Relaxed point defects in Y3Sc (P63/mmc)

Each is one defect in a periodic cell, named by the atoms that it adds and removes. Nearby atoms may have rearranged, and its site needn't be the most stable one. Unless it was free, the lattice is the bulk crystal's, which may come from another functional.

One Y vacancy (Sc12Y35, net moment 31 μB), relaxed in r2SCAN:
47
Lattice="0 0 -11.4687 0 -12.3244 0 -10.6733 6.1622 0" pbc="T T T"
Sc -7.116 -8.15 -10.035
Y -3.574 -8.223 -10.035
Sc -0.083 -8.24 -10.035
Y -1.728 -5.116 -10.035
Y -8.874 -4.991 -10.035
Y -5.357 -4.991 -10.035
Sc -3.475 -2.078 -10.035
Y -1.829 1.046 -10.035
Y -8.903 1.087 -10.035
Y -5.328 1.087 -10.035
Y -10.657 4.102 -10.035
Y -8.885 -1.101 -7.259
Y -5.346 -1.101 -7.259
Y -8.863 -7.181 -7.182
Y -5.368 -7.181 -7.182
Y -1.728 -7.208 -7.167
Y -1.83 -1.046 -7.167
Sc -10.657 2.047 -7.18
Sc -3.574 2.047 -7.18
Y -7.116 2.117 -7.161
Y -0.039 -10.247 -7.143
Sc -7.116 -4.122 -7.105
Y -3.519 -4.084 -7.143
Y -3.562 -8.261 -4.301
Sc -7.116 -8.21 -4.301
Y -8.868 -5.131 -4.301
Y -5.363 -5.131 -4.301
Y -1.733 -5.114 -4.301
Y -7.116 -2.079 -4.301
Sc -10.649 -2.049 -4.301
Sc -3.582 -2.049 -4.301
Y -8.928 1.01 -4.301
Y -5.303 1.01 -4.301
Y -1.825 1.048 -4.301
Y -10.669 4.063 -4.301
Y -0.039 -10.247 -1.459
Sc -7.116 -4.122 -1.497
Y -3.519 -4.084 -1.459
Y -8.863 -7.181 -1.419
Y -5.368 -7.181 -1.419
Y -1.728 -7.208 -1.435
Y -1.83 -1.046 -1.435
Sc -10.657 2.047 -1.421
Sc -3.574 2.047 -1.421
Y -7.116 2.117 -1.44
Y -8.885 -1.101 -1.343
Y -5.346 -1.101 -1.343

One Sc vacancy (Sc11Y36, net moment 31.6 μB), relaxed in r2SCAN:
47
Lattice="0 0 -11.4687 0 -12.3244 0 -10.6733 6.1622 0" pbc="T T T"
Y -3.594 -8.284 -10.035
Y -8.817 -5.133 -10.035
Y -5.344 -5.131 -10.035
Y -1.738 -5.07 -10.035
Y -7.079 -2.122 -10.035
Sc -3.558 -2.054 -10.035
Y 0 -2.062 -10.035
Y -5.33 1.031 -10.035
Y -1.856 1.03 -10.035
Y -8.935 1.092 -10.035
Sc -7.116 4.108 -10.035
Y 0 -10.228 -7.179
Y -8.859 -7.199 -7.167
Y -5.363 -7.216 -7.167
Y -1.742 -7.211 -7.179
Sc -7.103 -4.115 -7.168
Y -3.548 -4.072 -7.167
Sc 0 -4.094 -7.168
Y -5.311 -1.053 -7.167
Y -8.931 -1.048 -7.179
Y -1.815 -1.036 -7.167
Sc -3.57 2.047 -7.168
Y -7.125 2.09 -7.167
Y -1.806 -11.275 -4.301
Y -3.552 -8.251 -4.301
Sc 0 -8.216 -4.301
Y -8.868 -5.113 -4.301
Y -5.367 -5.118 -4.301
Y -1.746 -5.123 -4.301
Y -7.122 -2.088 -4.301
Sc -3.558 -2.054 -4.301
Y 0 -2.089 -4.301
Y -8.927 1.039 -4.301
Y -5.306 1.045 -4.301
Sc -7.116 4.108 -4.301
Y 0 -10.228 -1.423
Y -8.859 -7.199 -1.434
Y -5.363 -7.216 -1.434
Y -1.742 -7.211 -1.423
Sc -7.103 -4.115 -1.434
Y -3.548 -4.072 -1.434
Sc 0 -4.094 -1.434
Y -5.311 -1.053 -1.434
Y -8.931 -1.048 -1.423
Y -1.815 -1.036 -1.434
Sc -3.57 2.047 -1.434
Y -7.125 2.09 -1.434
